Relaxed surfaces of NbGa2 (I41/amd)

Miller indices refer to the conventional cell with roughly a = 3.9 Å, c = 26.3 Å. A slab's termination, or an adsorbate's site, needn't be the most stable one. Unless it was free, the lattice is the bulk crystal's, which may come from another functional.

A (106) slab with N added as an adsorbate (Ga96NNb48), relaxed in RPBE with the first 76 atoms held:
145
Lattice="7.8251 0 0 0 35.3165 0 0 0 23.5528" pbc="T T F"
Ga 0.978 25.42 5.959
Ga 4.891 25.42 5.959
Ga 0.978 10.8 6.124
Ga 4.891 10.8 6.124
Ga 0.978 7.877 6.343
Ga 4.891 7.877 6.343
Ga 0.978 1.917 6.531
Ga 4.891 1.917 6.531
Nb 0.978 22.7 6.525
Nb 4.891 22.7 6.525
Nb 0.978 13.57 6.644
Nb 4.891 13.57 6.644
Ga 2.934 6.055 6.934
Ga 6.847 6.055 6.934
Ga 2.934 15.312 7.266
Ga 6.847 15.312 7.266
Ga 2.934 20.977 7.326
Ga 6.847 20.977 7.326
Ga 2.934 32.78 7.281
Ga 6.847 32.78 7.281
Ga 2.934 27.136 7.353
Ga 6.847 27.136 7.353
Ga 2.934 24.198 7.497
Ga 6.847 24.198 7.497
Ga 2.934 12.011 7.557
Ga 6.847 12.011 7.557
Nb 2.934 0.286 7.731
Nb 6.847 0.286 7.731
Nb 2.934 9.178 7.757
Nb 6.847 9.178 7.757
Ga 2.934 18.151 7.834
Ga 6.847 18.151 7.834
Nb 2.934 3.44 7.874
Nb 6.847 3.44 7.874
Nb 2.934 30.018 7.906
Nb 6.847 30.018 7.906
Ga 0.978 28.319 8.798
Ga 4.891 28.319 8.798
Ga 0.978 5.01 8.911
Ga 4.891 5.01 8.911
Nb 0.978 16.479 8.895
Nb 4.891 16.479 8.895
Ga 0.978 31.486 8.916
Ga 4.891 31.486 8.916
Nb 0.978 25.462 8.989
Nb 4.891 25.462 8.989
Ga 0.978 1.892 9.125
Ga 4.891 1.892 9.125
Nb 0.978 19.754 9.092
Nb 4.891 19.754 9.092
Ga 0.978 22.622 9.083
Ga 4.891 22.622 9.083
Ga 0.978 34.312 9.059
Ga 4.891 34.312 9.059
Ga 0.978 7.813 9.15
Ga 4.891 7.813 9.15
Nb 0.978 10.912 9.24
Nb 4.891 10.912 9.24
Ga 0.978 13.754 9.201
Ga 4.891 13.754 9.201
Ga 2.934 21.157 10.42
Ga 6.847 21.157 10.42
Ga 2.934 3.492 10.544
Ga 6.847 3.492 10.544
Nb 2.934 6.299 10.483
Nb 6.847 6.299 10.483
Ga 2.934 9.224 10.517
Ga 6.847 9.224 10.517
Ga 2.934 18.075 10.462
Ga 6.847 18.075 10.462
Ga 2.934 29.977 10.509
Ga 6.847 29.977 10.509
Nb 2.934 32.852 10.46
Nb 6.847 32.852 10.46
Ga 2.934 12.313 10.633
Ga 6.847 12.313 10.633
Ga 6.847 24.268 10.521
Nb 2.934 0.62 10.596
Nb 6.847 0.619 10.594
Ga 2.934 15.396 10.575
Ga 6.847 15.372 10.588
Ga 2.934 24.24 10.575
Nb 2.934 27.174 10.57
Nb 6.847 27.189 10.578
Nb 0.9 22.547 11.765
Nb 4.969 22.547 11.765
Ga 0.89 19.736 11.929
Ga 4.979 19.736 11.929
Ga 0.968 25.659 11.894
Ga 4.901 25.659 11.894
Ga 0.982 31.586 11.927
Ga 4.887 31.586 11.927
Ga 0.968 10.846 11.97
Ga 4.9 10.846 11.97
Nb 0.989 13.72 11.958
Nb 4.88 13.72 11.958
Ga 0.978 34.478 11.992
Ga 4.891 34.478 11.992
Ga 0.978 1.986 12.138
Ga 4.891 1.986 12.138
Nb 0.976 8.007 12.063
Nb 4.892 8.007 12.063
Nb 0.868 16.999 12.139
Nb 5.001 16.999 12.139
Ga 0.972 28.475 12.141
Ga 4.897 28.475 12.141
Ga 0.978 5.15 12.254
Ga 4.891 5.15 12.254
Nb 2.934 3.451 13.146
Nb 6.847 3.452 13.146
Ga 2.934 15.335 13.18
Nb 2.934 30.041 13.176
Nb 6.847 30.064 13.187
Ga 6.847 15.293 13.252
Ga 2.934 21.572 13.303
Nb 6.847 24.278 13.305
Nb 2.934 33.194 13.325
Nb 6.847 33.188 13.323
Ga 2.934 18.108 13.37
Nb 2.935 24.391 13.363
Ga 2.934 9.284 13.541
Ga 6.847 9.26 13.573
Ga 2.934 6.338 13.694
Ga 6.847 6.332 13.702
Ga 2.934 12.488 13.722
Ga 6.847 12.484 13.72
Ga 2.934 0.698 13.774
Ga 6.847 0.696 13.773
Ga 6.847 21.436 13.802
Ga 6.847 18.308 13.955
Ga 2.934 27.456 14.105
Ga 6.847 27.504 14.236
Nb 0.979 10.765 14.531
Nb 4.89 10.765 14.531
Ga 0.983 31.567 14.527
Ga 4.886 31.567 14.527
Nb 1.394 19.869 14.655
Nb 4.474 19.869 14.655
Ga 0.942 25.707 14.69
Ga 4.927 25.707 14.69
Ga 1.053 22.805 14.771
Ga 4.816 22.805 14.771
Ga 1 8.047 15.091
Ga 4.869 8.047 15.091
N 2.934 19.768 15.8
